Relaxed structures: P4/nmm CuMnAs(001) on Pnma InSbS3(001)

5 cells of CuMnAs(001) on 2 of InSbS3(001), with [100] along [010]; the film is strained by +1.3% and −1.4% in the plane and +0.0% along its normal. The learned potential PET-MAD placed the film on the substrate, for up to three pairs of terminations. DFT then relaxed up to 6 Å on each side of the interface, with the rest of the substrate held and the rest of the film rigid, and the same atoms of each slab alone.

The interface (20 As, 20 Cu, 12 In, 20 Mn, 36 S and 12 Sb atoms), relaxed in r2SCAN+rVV10:
120
Lattice="3.827 0 0 0 18.6296 0 0 0 44.8" pbc="T T F"
S 2.871 7.647 6.874
S 2.871 16.962 6.874
Sb 0.962 9.114 7.805
Sb 0.962 18.428 7.805
S 0.959 4.524 7.999
S 0.959 13.838 7.999
In 2.874 5.961 8.887
In 2.874 15.276 8.887
S 2.869 1.451 9.441
S 2.869 10.766 9.441
S 0.961 7.773 9.863
S 0.961 17.088 9.863
In 0.961 3.293 10.221
In 0.961 12.608 10.221
S 2.876 4.712 11.159
S 2.876 14.027 11.159
Sb 2.871 0.223 11.627
Sb 2.871 9.538 11.627
S 0.957 1.771 12.365
S 0.957 11.085 12.365
S 0.957 6.428 13.523
S 0.957 15.743 13.523
Sb 2.87 4.899 14.305
Sb 2.87 14.214 14.305
S 2.87 0.031 14.72
S 2.87 9.346 14.72
In 0.957 7.915 15.676
In 0.957 17.23 15.676
S 0.957 3.176 16.054
S 0.957 12.491 16.054
S 2.87 6.138 16.501
S 2.87 15.453 16.501
In 2.87 1.4 16.879
In 2.87 10.715 16.879
S 0.957 9.284 17.835
S 0.957 18.599 17.835
Sb 0.957 4.416 18.249
Sb 0.957 13.73 18.249
S 2.87 2.887 19.031
S 2.87 12.202 19.031
S 2.87 7.544 20.189
S 2.87 16.859 20.189
Sb 0.98 9.119 20.927
Sb 0.946 18.442 20.883
S 0.867 4.626 21.343
S 1.072 13.959 21.385
In 2.773 5.986 22.309
S 2.842 10.828 22.34
In 2.998 15.29 22.349
S 2.906 1.486 22.378
S 0.932 7.685 23.162
S 1.016 17.041 23.173
In 0.954 3.02 23.299
In 0.964 12.296 23.322
S 2.773 4.474 24.509
S 2.993 13.787 24.573
Sb 3.285 18.279 24.822
Sb 2.507 8.884 24.887
S 0.957 10.755 25.442
S 1.01 1.511 25.466
Cu 2.102 4.779 26.669
Cu 3.547 13.731 26.801
Cu 1.718 15.472 27.05
Cu 0.155 6.248 27.076
Cu 3.68 17.175 27.104
Cu 1.787 0.253 27.219
Cu 3.704 2.331 27.188
Cu 1.999 7.847 27.16
Cu 1.776 11.897 27.182
Cu 3.77 9.809 27.251
As 0.02 4.246 28.511
As 3.67 11.805 28.688
As 3.658 15.358 28.659
As 3.679 0.456 28.772
As 0.035 7.983 28.772
Mn 1.861 2.415 29.143
Mn 1.956 6.026 29.096
Mn 1.745 13.604 29.118
Mn 1.888 9.854 29.186
Mn 1.768 17.195 29.191
Mn 3.759 4.248 31.067
Mn 3.709 0.511 31.23
Mn 3.759 7.974 31.225
Mn 3.715 11.718 31.171
Mn 3.718 15.403 31.162
As 1.825 2.399 31.63
As 1.848 6.086 31.614
As 1.801 13.56 31.633
As 1.827 9.845 31.657
As 1.802 17.265 31.66
Cu 1.82 0.514 33.308
Cu 3.734 2.377 33.308
Cu 1.82 4.24 33.308
Cu 3.734 6.103 33.308
Cu 1.82 7.965 33.308
Cu 3.734 9.829 33.308
Cu 1.82 11.691 33.308
Cu 3.734 13.554 33.308
Cu 1.82 15.417 33.308
Cu 3.734 17.28 33.308
As 3.734 0.514 34.963
As 3.734 4.24 34.963
As 3.734 7.965 34.963
As 3.734 11.691 34.963
As 3.734 15.417 34.963
Mn 1.82 2.377 35.438
Mn 1.82 6.103 35.438
Mn 1.82 9.829 35.438
Mn 1.82 13.554 35.438
Mn 1.82 17.28 35.438
Mn 3.734 0.514 37.447
Mn 3.734 4.24 37.447
Mn 3.734 7.965 37.447
Mn 3.734 11.691 37.447
Mn 3.734 15.417 37.447
As 1.82 2.377 37.922
As 1.82 6.103 37.922
As 1.82 9.829 37.922
As 1.82 13.554 37.922
As 1.82 17.28 37.922

The strained slab of P4/nmm CuMnAs(001) alone (20 As, 20 Cu and 20 Mn atoms), relaxed in r2SCAN+rVV10:
60
Lattice="3.827 0 0 0 18.6296 0 0 0 24" pbc="T T F"
Cu 1.857 0.51 6.687
Cu 3.771 2.373 6.675
Cu 1.857 4.236 6.687
Cu 3.771 6.099 6.675
Cu 1.857 7.962 6.687
Cu 3.771 9.825 6.675
Cu 1.857 11.688 6.687
Cu 3.771 13.551 6.675
Cu 1.857 15.414 6.687
Cu 3.771 17.276 6.675
As 3.771 0.51 8.21
As 3.771 4.236 8.21
As 3.771 7.962 8.21
As 3.771 11.688 8.21
As 3.771 15.414 8.21
Mn 1.857 2.373 8.629
Mn 1.857 6.099 8.629
Mn 1.857 9.825 8.629
Mn 1.857 13.551 8.629
Mn 1.857 17.277 8.629
Mn 3.77 0.509 10.695
Mn 3.77 4.235 10.695
Mn 3.77 7.961 10.695
Mn 3.77 11.687 10.695
Mn 3.77 15.413 10.695
As 1.857 2.372 11.144
As 1.857 6.098 11.144
As 1.857 9.824 11.144
As 1.857 13.55 11.144
As 1.857 17.276 11.144
Cu 1.857 0.509 12.828
Cu 3.771 2.372 12.828
Cu 1.857 4.235 12.828
Cu 3.771 6.098 12.828
Cu 1.857 7.961 12.828
Cu 3.771 9.824 12.828
Cu 1.857 11.687 12.828
Cu 3.771 13.55 12.828
Cu 1.857 15.413 12.828
Cu 3.771 17.276 12.828
As 3.771 0.509 14.483
As 3.771 4.235 14.483
As 3.771 7.961 14.483
As 3.771 11.687 14.483
As 3.771 15.413 14.483
Mn 1.857 2.372 14.958
Mn 1.857 6.098 14.958
Mn 1.857 9.824 14.958
Mn 1.857 13.55 14.958
Mn 1.857 17.276 14.958
Mn 3.771 0.509 16.967
Mn 3.771 4.235 16.967
Mn 3.771 7.961 16.967
Mn 3.771 11.687 16.967
Mn 3.771 15.413 16.967
As 1.857 2.372 17.442
As 1.857 6.098 17.442
As 1.857 9.824 17.442
As 1.857 13.55 17.442
As 1.857 17.276 17.442

The interface (20 As, 20 Cu, 12 In, 20 Mn, 36 S and 12 Sb atoms), relaxed in r2SCAN+rVV10:
120
Lattice="3.827 0 0 0 18.6296 0 0 0 46.08" pbc="T T F"
S 2.871 7.647 7.074
S 2.871 16.962 7.074
Sb 0.962 9.114 8.004
Sb 0.962 18.428 8.004
S 0.959 4.524 8.199
S 0.959 13.838 8.199
In 2.874 5.961 9.086
In 2.874 15.276 9.086
S 2.869 1.451 9.641
S 2.869 10.766 9.641
S 0.961 7.773 10.063
S 0.961 17.088 10.063
In 0.961 3.293 10.421
In 0.961 12.608 10.421
S 2.876 4.712 11.359
S 2.876 14.027 11.359
Sb 2.871 0.223 11.826
Sb 2.871 9.538 11.826
S 0.957 1.771 12.565
S 0.957 11.085 12.565
S 0.957 6.428 13.723
S 0.957 15.743 13.723
Sb 2.87 4.899 14.505
Sb 2.87 14.214 14.505
S 2.87 0.031 14.919
S 2.87 9.346 14.919
In 0.957 7.915 15.875
In 0.957 17.23 15.875
S 0.957 3.176 16.253
S 0.957 12.491 16.253
S 2.87 6.138 16.7
S 2.87 15.453 16.7
In 2.87 1.4 17.078
In 2.87 10.715 17.078
S 0.957 9.284 18.034
S 0.957 18.599 18.034
Sb 0.957 4.416 18.449
Sb 0.957 13.73 18.449
S 2.87 2.887 19.231
S 2.87 12.202 19.231
S 2.87 7.544 20.389
S 2.87 16.859 20.389
Sb 0.957 9.092 21.122
Sb 0.957 18.362 21.189
S 0.957 4.595 21.498
S 0.957 13.902 21.655
In 2.87 5.995 22.44
In 2.871 15.302 22.625
S 2.872 1.597 22.959
S 2.868 10.738 23.048
S 0.955 7.79 23.261
S 0.958 17.134 23.401
In 0.958 3.406 23.764
In 0.955 12.501 23.851
S 2.871 4.873 24.676
S 2.869 13.907 24.812
Sb 2.868 9.117 25.031
Sb 2.873 0.317 25.132
S 0.96 1.897 25.888
S 0.954 10.549 25.995
As 2.87 4.27 28.148
As 2.87 7.918 28.085
As 2.871 0.312 28.237
As 2.87 11.933 28.231
As 2.87 15.467 28.164
Mn 0.957 2.358 28.425
Mn 0.957 9.947 28.419
Mn 0.957 6.09 28.486
Mn 0.957 13.678 28.577
Mn 0.957 17.206 28.639
Mn 2.87 4.256 30.612
Mn 2.87 7.975 30.572
Mn 2.87 0.505 30.692
Mn 2.87 11.719 30.673
Mn 2.87 15.43 30.651
As 0.957 2.381 31.094
As 0.956 6.119 31.111
As 0.957 9.845 31.081
As 0.957 13.574 31.162
As 0.957 17.277 31.191
Cu 2.87 9.827 32.742
Cu 0.957 0.55 32.8
Cu 2.87 2.398 32.751
Cu 0.957 4.248 32.768
Cu 2.87 6.117 32.75
Cu 0.957 7.982 32.765
Cu 0.957 11.68 32.791
Cu 2.87 13.565 32.785
Cu 0.957 15.419 32.811
Cu 2.87 17.289 32.792
As 2.87 0.524 34.436
As 2.87 4.25 34.436
As 2.87 7.976 34.436
As 2.87 11.702 34.436
As 2.87 15.428 34.436
Mn 0.957 2.387 34.911
Mn 0.957 6.113 34.911
Mn 0.957 9.839 34.911
Mn 0.957 13.565 34.911
Mn 0.957 17.291 34.911
Mn 2.87 0.524 36.921
Mn 2.87 4.25 36.921
Mn 2.87 7.976 36.921
Mn 2.87 11.702 36.921
Mn 2.87 15.428 36.921
As 0.957 2.387 37.395
As 0.957 6.113 37.395
As 0.957 9.839 37.395
As 0.957 13.565 37.395
As 0.957 17.291 37.395
Cu 0.957 0.524 39.051
Cu 2.87 2.387 39.051
Cu 0.957 4.25 39.051
Cu 2.87 6.113 39.051
Cu 0.957 7.976 39.051
Cu 2.87 9.839 39.051
Cu 0.957 11.702 39.051
Cu 2.87 13.565 39.051
Cu 0.957 15.428 39.051
Cu 2.87 17.291 39.051

The strained slab of P4/nmm CuMnAs(001) alone (20 As, 20 Cu and 20 Mn atoms), relaxed in r2SCAN+rVV10:
60
Lattice="3.827 0 0 0 18.6296 0 0 0 24" pbc="T T F"
As 2.872 0.512 6.526
As 2.872 4.238 6.526
As 2.872 7.964 6.526
As 2.872 11.69 6.526
As 2.872 15.416 6.526
Mn 0.959 2.375 6.933
Mn 0.959 6.101 6.933
Mn 0.959 9.827 6.933
Mn 0.959 13.553 6.933
Mn 0.959 17.279 6.933
Mn 2.871 0.516 9.013
Mn 2.871 4.242 9.013
Mn 2.871 7.968 9.013
Mn 2.871 11.694 9.013
Mn 2.871 15.42 9.013
As 0.958 2.38 9.533
As 0.958 6.106 9.533
As 0.958 9.832 9.533
As 0.958 13.558 9.533
As 0.958 17.284 9.533
Cu 0.958 0.517 11.18
Cu 2.871 2.381 11.159
Cu 0.958 4.243 11.18
Cu 2.871 6.107 11.159
Cu 0.958 7.969 11.18
Cu 2.871 9.833 11.159
Cu 0.958 11.695 11.18
Cu 2.871 13.559 11.159
Cu 0.958 15.421 11.18
Cu 2.871 17.284 11.159
As 2.871 0.519 12.828
As 2.871 4.245 12.828
As 2.871 7.971 12.828
As 2.871 11.697 12.828
As 2.871 15.422 12.828
Mn 0.957 2.382 13.302
Mn 0.957 6.108 13.302
Mn 0.957 9.834 13.302
Mn 0.957 13.559 13.302
Mn 0.957 17.285 13.302
Mn 2.871 0.519 15.312
Mn 2.871 4.245 15.312
Mn 2.871 7.971 15.312
Mn 2.871 11.697 15.312
Mn 2.871 15.422 15.312
As 0.957 2.382 15.787
As 0.957 6.108 15.787
As 0.957 9.834 15.787
As 0.957 13.559 15.787
As 0.957 17.285 15.787
Cu 0.957 0.519 17.442
Cu 2.871 2.382 17.442
Cu 0.957 4.245 17.442
Cu 2.871 6.108 17.442
Cu 0.957 7.971 17.442
Cu 2.871 9.834 17.442
Cu 0.957 11.697 17.442
Cu 2.871 13.559 17.442
Cu 0.957 15.422 17.442
Cu 2.871 17.285 17.442
